Relaxed crystal structures

PbNb3S6 (P63/mcm), relaxed in r2SCAN:
{"group": "P6_3/mcm", "cell": {"a": 5.842, "c": 14.88}, "sites": [["Pb", "2b", 0, 0, 0], ["Nb", "2a", 0, 0, 0.25], ["Nb", "4c", "1/3", "2/3", 0.25], ["S", "12k", 0.3358, 0, 0.1462]]}

PbSnS3 (Pnma), relaxed in r2SCAN:
{"group": "Pnma", "cell": {"a": 8.978, "b": 3.824, "c": 14.212}, "sites": [["Sn", "4c", 0.1659, 0.25, 0.0504], ["Pb", "4c", 0.4925, 0.75, 0.1711], ["S", "4c", -0.0168, 0.75, 0.1041], ["S", "4c", 0.336, 0.75, -0.0068], ["S", "4c", 0.2802, 0.25, 0.2105]]}

Pb6As2S11 (P-3), relaxed in r2SCAN:
{"group": "P-3", "cell": {"a": 7.241, "c": 12.886}, "sites": [["Pb", "6g", 0.3309, -0.008, 0.1408], ["As", "2d", "1/3", "2/3", 0.354], ["S", "1a", 0, 0, 0], ["S", "2d", "1/3", "2/3", 0.0223], ["S", "6g", 0.3217, 0.3783, 0.279], ["S", "2d", "1/3", "2/3", 0.5111]]}

Pb6As2S9 (P-3), relaxed in r2SCAN:
{"group": "P-3", "cell": {"a": 7.282, "c": 10.131}, "sites": [["Pb", "6g", 0.3308, -0.0054, 0.1749], ["As", "2d", "1/3", "2/3", 0.4495], ["S", "1a", 0, 0, 0], ["S", "2d", "1/3", "2/3", 0.022], ["S", "6g", 0.326, 0.3791, 0.3469]]}

Pb3HgS4 (Amm2), relaxed in r2SCAN:
{"group": "Amm2", "cell": {"a": 27.674, "b": 4.231, "c": 7.326}, "sites": [["S", "2a", 0, 0, 0], ["Pb", "4c", 0.0649, 0, 0.3237], ["S", "4c", 0.1273, 0, 0.6656], ["Pb", "4c", 0.1897, 0, -0.0176], ["S", "4c", 0.2519, 0, 0.3309], ["Pb", "4c", 0.3149, 0, 0.6308], ["S", "4c", 0.3751, 0, -0.0148], ["Hg", "4c", 0.4366, 0, 0.2093], ["S", "2b", 0.5, 0, 0.4238]]}

Pb3HgS4 (Amm2), relaxed in PBEsol:
{"group": "Amm2", "cell": {"a": 27.31, "b": 4.176, "c": 7.195}, "sites": [["S", "2a", 0, 0, 0], ["Pb", "4c", 0.0651, 0, 0.3292], ["S", "4c", 0.1279, 0, 0.6668], ["Pb", "4c", 0.1906, 0, -0.0101], ["S", "4c", 0.253, 0, 0.3321], ["Pb", "4c", 0.3162, 0, 0.638], ["S", "4c", 0.3769, 0, -0.012], ["Hg", "4c", 0.4367, 0, 0.2264], ["S", "2b", 0.5, 0, 0.4486]]}

Tl2Pb7S10 (R3m), relaxed in r2SCAN:
{"group": "R3m", "cell": {"a": 4.199, "c": 102.479}, "sites": [["S", "3a", 0, 0, 0.6667], ["Tl", "3a", 0, 0, 0.0096], ["S", "3a", 0, 0, 0.0353], ["Pb", "3a", 0, 0, 0.7159], ["S", "3a", 0, 0, 0.4028], ["Pb", "3a", 0, 0, 0.0841], ["S", "3a", 0, 0, 0.7709], ["Pb", "3a", 0, 0, 0.4521], ["S", "3a", 0, 0, 0.1389], ["Pb", "3a", 0, 0, 0.8202], ["S", "3a", 0, 0, 0.5069], ["Pb", "3a", 0, 0, 0.1882], ["S", "3a", 0, 0, 0.8749], ["Pb", "3a", 0, 0, 0.5562], ["S", "3a", 0, 0, 0.2429], ["Pb", "3a", 0, 0, 0.9242], ["S", "3a", 0, 0, 0.6108], ["Tl", "3a", 0, 0, 0.2909], ["S", "3a", 0, 0, 0.3138]]}

Tl2Pb7S10 (P-3m1), relaxed in r2SCAN:
{"group": "P-3m1", "cell": {"a": 4.2, "c": 34.017}, "sites": [["Pb", "1a", 0, 0, 0], ["S", "2d", "2/3", "1/3", 0.0508], ["Pb", "2d", "1/3", "2/3", 0.1021], ["S", "2c", 0, 0, 0.1525], ["Pb", "2d", "2/3", "1/3", 0.2042], ["S", "2d", "1/3", "2/3", 0.2542], ["Pb", "2c", 0, 0, 0.3071], ["S", "2d", "2/3", "1/3", 0.3534], ["Tl", "2d", "2/3", "1/3", 0.4266], ["S", "2d", "1/3", "2/3", 0.4569]]}

Pb6Nb2S11 (P-3), relaxed in r2SCAN:
{"group": "P-3", "cell": {"a": 7.289, "c": 12.902}, "sites": [["Pb", "6g", 0.3309, -0.0099, 0.1396], ["Nb", "2d", "1/3", "2/3", 0.3508], ["S", "1a", 0, 0, 0], ["S", "2d", "1/3", "2/3", 0.0189], ["S", "6g", 0.3196, 0.3658, 0.2773], ["S", "2d", "1/3", "2/3", 0.5177]]}

Pb3Hg2S5 (Cmcm), relaxed in r2SCAN:
{"group": "Cmcm", "cell": {"a": 4.276, "b": 7.351, "c": 34.176}, "sites": [["Pb", "4a", 0, 0, 0], ["S", "8f", 0, 0.3326, 0.0499], ["Pb", "8f", 0, 0.6346, 0.1006], ["S", "8f", 0, 0.9884, 0.1488], ["Hg", "8f", 0, 0.2109, 0.1987], ["S", "4c", 0, 0.425, 0.25]]}

Pb2Ga2S5 (I-4m2), relaxed in r2SCAN:
{"group": "I-4m2", "cell": {"a": 3.63, "c": 31.837}, "sites": [["S", "2a", 0, 0, 0], ["Pb", "4e", 0, 0, 0.4435], ["S", "4e", 0, 0, 0.113], ["Ga", "4f", 0, 0.5, 0.1624], ["S", "4e", 0, 0, 0.2976]]}
